Relaxed structures: P-1 Te3SeO8(001) on F-43m ErAuSn(110)

2 cells of Te3SeO8(001) on 2 of ErAuSn(110), with [100] along [1-10]; the film is strained by +2.4% and −2.9% in the plane and +0.4% along its normal. The learned potential PET-MAD placed the film on the substrate, for up to three pairs of terminations. DFT then relaxed up to 6 Å on each side of the interface, with the rest of the substrate held and the rest of the film rigid, and the same atoms of each slab alone.

The strained slab of P-1 Te3SeO8(001) alone (64 O, 8 Se and 24 Te atoms), relaxed in r2SCAN+rVV10:
96
Lattice="4.6795 0 0 0 13.2355 0 0 0 34.56" pbc="T T F"
O 3.387 0.076 6.837
O 1.047 6.693 6.837
Se 2.12 1.201 7.063
Se 4.46 7.819 7.062
O 2.93 2.597 7.652
O 0.591 9.214 7.652
O 0.36 4.316 8.245
Te 1.987 5.296 8.193
O 2.701 10.934 8.245
Te 4.328 11.914 8.193
O 1.345 0.618 8.448
O 3.684 7.237 8.448
Te 4.162 2.924 9.45
Te 1.823 9.542 9.449
O 1.502 6.477 9.633
O 3.842 13.094 9.633
O 2.833 4.26 9.732
O 0.494 10.878 9.732
Te 2.327 0.099 10.848
Te 4.667 6.716 10.848
O 2.803 1.945 10.865
O 0.464 8.563 10.865
O 0.272 3.836 11.083
O 2.612 10.453 11.083
O 1.106 6.159 12.279
O 3.446 12.777 12.279
O 0.979 1.437 12.49
Te 1.429 3.324 12.501
O 3.319 8.055 12.49
Te 3.769 9.942 12.501
O 3.164 5.711 13.618
O 0.825 12.329 13.618
O 4.592 3.506 13.716
O 2.253 10.124 13.716
Te 4.267 0.548 13.873
Te 1.928 7.166 13.873
O 2.384 2.684 14.844
O 0.045 9.302 14.844
Te 4.074 4.725 15.123
O 0.953 5.799 15.091
Te 1.735 11.343 15.123
O 3.293 12.417 15.091
O 0.737 0.798 15.68
O 3.077 7.416 15.68
Se 1.647 2.153 16.277
Se 3.987 8.771 16.277
O 0.396 3.282 16.521
O 2.735 9.9 16.521
O 3.122 5.007 18.037
O 0.782 11.625 18.037
Se 1.872 6.142 18.278
Se 4.212 12.76 18.278
O 0.447 0.876 18.869
O 2.787 7.494 18.869
Te 4.125 3.566 19.426
Te 1.785 10.184 19.426
O 2.577 2.477 19.455
O 0.237 9.095 19.455
O 1.128 5.618 19.709
O 3.468 12.236 19.709
Te 1.593 1.13 20.686
Te 3.933 7.748 20.686
O 3.606 4.783 20.835
O 1.267 11.401 20.835
O 0.362 2.588 20.934
O 2.702 9.206 20.934
O 0.215 0.232 22.074
Te 2.099 4.965 22.058
O 2.555 6.85 22.074
Te 4.439 11.583 22.058
O 2.426 2.125 22.276
O 0.087 8.743 22.276
O 3.272 4.439 23.469
O 0.932 11.057 23.469
Te 3.558 1.591 23.721
O 0.755 6.351 23.727
Te 1.219 8.208 23.721
O 3.095 12.969 23.727
O 0.69 4.03 24.828
O 3.03 10.648 24.828
O 2.028 1.815 24.938
O 4.367 8.433 24.938
Te 4.043 5.386 25.107
Te 1.703 12.003 25.107
O 4.518 1.046 26.103
O 2.178 7.664 26.103
O 3.156 4.003 26.336
O 0.816 10.621 26.336
Te 1.536 3.004 26.378
Te 3.876 9.622 26.378
O 0.563 5.704 26.919
O 2.903 12.322 26.919
Se 3.748 0.472 27.494
Se 1.408 7.09 27.494
O 2.502 1.612 27.748
O 0.162 8.229 27.748
